Relaxed structures from a DFT study of these cases:
- interstitial C in TiAl3 (I4/mmm)
- a neutral Al vacancy in TiAl3 (I4/mmm); the lowest of the inequivalent Al sites
- C trapped at a vacancy of Al in TiAl3 (I4/mmm); the lowest of the inequivalent Al sites
- a neutral Ti vacancy in TiAl3 (I4/mmm)
- C trapped at a vacancy of Ti in TiAl3 (I4/mmm); C next to 4 Al and 1 Ti
- C migration by the interstitial mechanism in TiAl3 (I4/mmm)

They can include metastable forms, forms that only their symmetry keeps from distorting, and reference structures, such as a clean host or a free molecule. Many lattices were held, and may come from another functional. Learned potentials proposed many of the starting structures, and made any amorphous part.

A supercell (81 Al, 1 C and 27 Ti atoms), relaxed in r2SCAN:
109
Lattice="-11.4657 0 0 0 11.4657 0 5.7329 -5.7329 -12.8346" pbc="T T T"
Al -5.691 -3.807 -10.677
Al -1.911 -3.808 -10.684
Al 1.868 -3.807 -10.678
Al -3.814 -1.896 -10.687
Al -0.008 -1.897 -10.688
Al 3.821 -1.911 -10.697
Al -5.733 0.001 -10.693
Al -1.911 0 -10.687
Al 1.911 0 -10.693
Al -3.814 1.898 -10.688
Al -0.008 1.897 -10.687
Al 3.822 1.912 -10.698
Al -5.691 3.808 -10.678
Al -1.911 3.809 -10.684
Al 1.869 3.808 -10.677
Al -3.793 5.734 -10.679
Al -0.028 5.733 -10.679
Al 3.821 5.733 -10.669
Ti 3.822 -3.833 -8.582
Al -5.733 -1.913 -8.553
Al 1.911 -1.913 -8.553
Ti -3.826 0 -8.551
Ti 0.004 0.001 -8.551
Ti 3.822 0.001 -8.559
Al -5.733 1.914 -8.554
Al 1.911 1.914 -8.553
Ti 3.821 3.833 -8.582
Ti -3.814 -3.815 -8.55
Ti -0.007 -3.816 -8.549
Al -1.911 -1.903 -8.542
Al -1.911 1.904 -8.542
Ti -3.815 3.816 -8.549
Ti -0.008 3.816 -8.549
Al -5.715 5.734 -8.546
Al -1.911 5.733 -8.542
Al 1.892 5.733 -8.546
Al -7.644 -1.914 -6.424
Al -3.824 -1.91 -6.412
Al 0.001 -1.909 -6.412
Al -5.737 0 -6.421
Al -1.911 0 -6.405
Al 1.915 0.001 -6.421
Al -7.643 1.915 -6.424
Al -3.823 1.911 -6.412
Al 0.001 1.911 -6.412
Al -5.732 3.823 -6.423
Al -1.911 3.819 -6.41
Al 1.909 3.823 -6.423
Al -7.644 5.733 -6.429
Al -3.818 5.733 -6.414
Al -0.004 5.733 -6.414
Al -5.731 7.643 -6.423
Al -1.911 7.648 -6.41
Al 1.91 7.643 -6.423
Ti -1.911 -1.899 -4.252
Al -7.644 0 -4.293
Al -3.84 0 -4.289
Al 0.018 0.001 -4.288
Ti -9.547 1.918 -4.285
Ti -5.74 1.917 -4.285
Ti -1.911 1.9 -4.252
Al -7.643 3.83 -4.292
Al -3.822 3.82 -4.281
Al 0 3.819 -4.281
Ti -5.729 5.734 -4.283
Ti -1.911 5.733 -4.276
Ti 1.907 5.732 -4.283
Al -7.644 7.637 -4.292
Al -3.822 7.647 -4.282
Al 0 7.647 -4.281
Ti -9.547 9.549 -4.285
Ti -5.74 9.548 -4.285
Al -9.526 0.001 -2.156
Al -5.761 0 -2.155
Al -1.911 0.001 -2.166
Al -7.644 1.925 -2.15
Al -3.864 1.926 -2.157
Al 0.042 1.926 -2.157
Al -3.864 9.541 -2.157
Al 0.042 9.541 -2.157
Al -9.547 3.836 -2.147
Al -5.741 3.836 -2.147
Al -1.911 3.821 -2.137
Al -7.644 5.733 -2.148
Al -3.822 5.733 -2.142
Al 0 5.733 -2.142
Al -9.547 7.631 -2.147
Al -5.74 7.63 -2.147
Al -1.91 7.645 -2.137
Al -7.643 9.542 -2.15
Ti -11.362 0.002 0
Ti -7.644 0 0
C -1.911 0 -0.001
Al -9.513 1.948 0
Al -5.773 1.948 0
Al -1.912 1.991 0.001
Ti -11.452 3.828 0
Ti -7.644 3.848 0
Ti -3.835 3.828 0
Al -9.552 5.734 0
Al -5.735 5.733 0
Al -1.911 5.733 0
Ti -11.452 7.638 0
Ti -7.643 7.619 0
Ti -3.835 7.638 0
Al -9.514 9.519 0
Al -5.773 9.518 0
Al -1.911 9.475 0
Ti -3.926 11.464 0

A supercell (80 Al, 1 C and 27 Ti atoms), relaxed in r2SCAN:
108
Lattice="-11.4657 0 0 0 11.4657 0 5.7329 -5.7329 -12.8346" pbc="T T T"
Al 1.989 -3.821 -10.752
Al -5.761 -3.822 -10.737
Al -1.911 -3.821 -10.7
Al -3.824 -1.912 -10.697
Al -0.007 -1.883 -10.682
Al 3.842 -1.86 -10.695
Al -5.716 0.016 -10.69
Al -1.921 0.004 -10.685
Al 1.91 0.029 -10.68
Al -3.815 1.911 -10.684
Al -0.015 1.911 -10.681
Al 3.832 1.911 -10.684
Al -5.717 3.806 -10.689
Al -1.921 3.818 -10.685
Al 1.908 3.792 -10.68
Al -3.823 5.735 -10.696
Al -0.007 5.705 -10.681
Al 3.841 5.682 -10.695
Ti -3.828 -3.822 -8.564
Ti 0.018 -3.821 -8.589
Ti 3.821 -3.821 -8.597
Al -5.734 -1.909 -8.567
Al -1.908 -1.914 -8.556
Al 1.921 -1.898 -8.573
Al -5.733 5.731 -8.567
Al -1.908 5.737 -8.556
Al 1.921 5.721 -8.574
Ti -7.634 0.01 -8.549
Ti -3.818 -0.001 -8.548
Ti -0.005 0.004 -8.548
Al -5.722 1.911 -8.546
Al -1.914 1.91 -8.534
Al 1.911 1.911 -8.545
Ti -7.634 3.813 -8.548
Ti -3.817 3.823 -8.548
Ti -0.005 3.818 -8.548
Al -7.642 -1.907 -6.428
Al -3.822 -1.913 -6.417
Al 0.005 -1.912 -6.426
Al -5.728 0.001 -6.408
Al -1.909 -0.004 -6.407
Al 1.911 0.002 -6.417
Al -7.64 1.911 -6.41
Al -3.819 1.911 -6.395
Al -0.002 1.911 -6.406
Al -5.728 3.821 -6.408
Al -1.909 3.826 -6.407
Al 1.911 3.82 -6.417
Al -7.641 5.729 -6.428
Al -3.822 5.735 -6.418
Al 0.005 5.734 -6.427
Al -5.735 7.643 -6.428
Al -1.907 7.644 -6.424
Al 1.914 7.644 -6.44
Ti -5.737 -1.915 -4.287
Ti 1.916 -1.909 -4.287
Al -7.641 0.004 -4.278
Al -3.812 -0.012 -4.261
Al 0 -0.002 -4.267
Ti 1.904 1.911 -4.27
Al -7.641 3.818 -4.278
Al -3.812 3.835 -4.261
Al -0.001 3.824 -4.267
Ti -5.737 5.736 -4.286
Ti -1.901 5.742 -4.286
Ti 1.915 5.731 -4.287
Al -7.647 7.643 -4.301
Al -3.822 7.644 -4.289
Al 0.011 7.644 -4.288
Ti -1.902 9.545 -4.286
Ti -5.715 1.911 -4.246
Ti -1.912 1.911 -4.238
Al -5.74 -0.028 -2.153
Al -5.74 3.85 -2.152
Al -3.823 5.762 -2.154
Al -9.548 7.644 -2.151
Al -5.747 7.644 -2.153
Al -1.901 7.644 -2.15
Al -3.825 9.526 -2.154
Al -1.892 -0.051 -2.139
Al -9.556 0.002 -2.138
Al -7.644 1.912 -2.134
Al -3.743 1.912 -2.082
Al -0.027 1.911 -2.098
Al -9.556 3.82 -2.138
Al -1.891 3.873 -2.14
Al -7.654 5.737 -2.15
Al 0.016 5.749 -2.144
Al 0.016 9.539 -2.145
Al -7.654 9.55 -2.15
Al -9.589 1.911 0.001
Al -5.807 1.912 0
C -3.779 1.912 0
Ti -11.451 3.849 0.001
Ti -7.657 3.832 0
Ti -3.856 3.909 0
Al -9.547 5.746 0
Al -1.89 5.738 0
Al -5.771 5.774 0
Ti -11.456 7.644 0
Ti -7.663 7.644 0
Ti -3.819 7.644 0
Al -9.548 9.542 0
Al -5.772 9.512 0
Al -1.89 9.551 0
Ti -11.449 11.438 0.001
Ti -3.858 11.379 0
Ti -7.657 11.455 0

A supercell (81 Al, 1 C and 26 Ti atoms), relaxed in r2SCAN:
108
Lattice="-11.4657 0 0 0 11.4657 0 5.7329 -5.7329 -12.8346" pbc="T T T"
Al -1.867 -3.802 -10.687
Al 1.919 -3.808 -10.699
Al -5.769 -3.734 -10.666
Al -3.809 -1.901 -10.71
Al 0.011 -1.904 -10.691
Al 3.8 -1.888 -10.693
Al -5.735 0 -10.683
Al -1.902 0 -10.694
Al 1.906 0 -10.685
Al -3.809 1.902 -10.711
Al 0.01 1.904 -10.691
Al 3.8 1.888 -10.693
Al -5.77 3.734 -10.665
Al -1.867 3.804 -10.689
Al 1.92 3.808 -10.699
Al -3.83 5.733 -10.728
Al 0.031 5.733 -10.683
Al 3.778 5.733 -10.68
Ti -3.829 -3.838 -8.61
Ti 3.82 -3.817 -8.563
Al -5.733 -1.903 -8.558
Al -1.909 -1.915 -8.551
Al -5.733 1.904 -8.557
Al -1.909 1.916 -8.552
Ti -3.828 3.838 -8.609
Ti 3.819 3.816 -8.562
Al -5.749 5.733 -8.595
Al -1.893 5.734 -8.584
Al 1.91 5.733 -8.561
Ti 0.008 -3.815 -8.547
Al 1.911 -1.906 -8.541
Ti -7.648 0.001 -8.538
Ti -3.813 0.001 -8.55
Ti -0.004 0 -8.541
Al 1.911 1.906 -8.54
Ti 0.007 3.816 -8.547
Al -7.64 -1.905 -6.408
Al -3.823 -1.911 -6.423
Al -0.001 -1.908 -6.405
Al -5.73 0 -6.413
Al -1.912 0 -6.413
Al 1.909 0 -6.393
Al -7.64 1.906 -6.408
Al -3.824 1.91 -6.422
Al -0.001 1.908 -6.405
Al -5.734 3.825 -6.429
Al -1.907 3.828 -6.426
Al 1.91 3.822 -6.411
Al -7.644 5.733 -6.42
Al -3.824 5.733 -6.441
Al 0.003 5.733 -6.421
Al -5.734 7.641 -6.428
Al -1.908 7.639 -6.426
Al 1.909 7.643 -6.412
Al -7.626 0 -4.25
Al -3.823 0 -4.273
Ti -5.725 1.918 -4.286
Ti -1.913 1.915 -4.271
Al -7.642 3.817 -4.283
Al -3.822 3.827 -4.293
Al 0 3.83 -4.276
Ti -9.546 5.733 -4.284
Ti -5.736 5.732 -4.293
Ti -1.915 5.733 -4.296
Al -7.641 7.649 -4.282
Al -3.822 7.638 -4.293
Al 0 7.636 -4.277
Ti -5.726 9.548 -4.287
Ti -1.913 9.549 -4.272
Al -0.016 -0.001 -4.239
Ti -9.561 1.895 -4.224
Ti -9.56 9.571 -4.224
Al -5.702 0 -2.151
Al -1.954 0 -2.154
Al -0.036 1.998 -2.168
Al -0.002 5.733 -2.151
Al -0.037 9.467 -2.169
Al -9.563 0 -2.106
Al -7.599 1.931 -2.147
Al -3.813 1.925 -2.135
Al -9.542 3.832 -2.123
Al -5.722 3.829 -2.143
Al -1.933 3.845 -2.141
Al -7.634 5.733 -2.14
Al -3.827 5.733 -2.149
Al -9.542 7.634 -2.123
Al -5.723 7.636 -2.143
Al -1.933 7.621 -2.141
Al -7.6 9.536 -2.145
Al -3.812 9.54 -2.135
C -9.598 -0.001 0.001
Ti -7.584 0.003 0.001
Ti -3.824 0 0
Al -1.798 1.818 0
Al -5.688 1.942 0
Al -9.682 1.959 0.001
Ti -7.638 3.808 0
Ti -3.793 3.818 0
Ti -0.029 3.866 0
Al -9.543 5.732 0
Al -5.723 5.732 0.001
Al -1.928 5.732 0
Ti -3.793 7.649 0.001
Ti -0.03 7.599 0
Ti -7.639 7.656 0.001
Al -9.683 9.506 0
Al -5.69 9.526 0
Al -1.795 9.651 0
